Relaxed crystal structures

MgSn3 (Pm-3m), relaxed in r2SCAN+rVV10:
{"group": "Pm-3m", "cell": {"a": 4.65}, "sites": [["Mg", "1a", 0, 0, 0], ["Sn", "3c", 0, 0.5, 0.5]]}

NiSn3 (P63/m), relaxed in r2SCAN+rVV10:
{"group": "P6_3/m", "cell": {"a": 7.065, "c": 3.964}, "sites": [["Ni", "2c", "1/3", "2/3", 0.25], ["Sn", "6h", 0.3748, 0.0691, 0.25]]}

SrSn3 (R-3m), relaxed in r2SCAN+rVV10:
{"group": "R-3m", "cell": {"a": 6.939, "c": 33.055}, "sites": [["Sr", "6c", 0, 0, 0.1337], ["Sr", "6c", 0, 0, 0.2918], ["Sn", "18h", 0.1441, 0.8559, 0.4547], ["Sn", "18h", 0.158, 0.842, 0.0428]]}

RbSn3 (P63/mmc), relaxed in r2SCAN+rVV10:
{"group": "P6_3/mmc", "cell": {"a": 7.646, "c": 5.514}, "sites": [["Rb", "2c", "1/3", "2/3", 0.25], ["Sn", "6h", 0.8692, 0.7384, 0.25]]}

LiSn3 (I4/mmm), relaxed in r2SCAN+rVV10:
{"group": "I4/mmm", "cell": {"a": 4.527, "c": 9.455}, "sites": [["Li", "2a", 0, 0, 0], ["Sn", "2b", 0, 0, 0.5], ["Sn", "4d", 0, 0.5, 0.25]]}

YSn3 (Pm-3m), relaxed in r2SCAN+rVV10:
{"group": "Pm-3m", "cell": {"a": 4.673}, "sites": [["Y", "1a", 0, 0, 0], ["Sn", "3c", 0, 0.5, 0.5]]}

ScSn3 (Pm-3m), relaxed in r2SCAN+rVV10:
{"group": "Pm-3m", "cell": {"a": 4.575}, "sites": [["Sc", "1a", 0, 0, 0], ["Sn", "3c", 0, 0.5, 0.5]]}

LiSn3 (Pm-3m), relaxed in r2SCAN+rVV10:
{"group": "Pm-3m", "cell": {"a": 4.592}, "sites": [["Li", "1a", 0, 0, 0], ["Sn", "3c", 0, 0.5, 0.5]]}
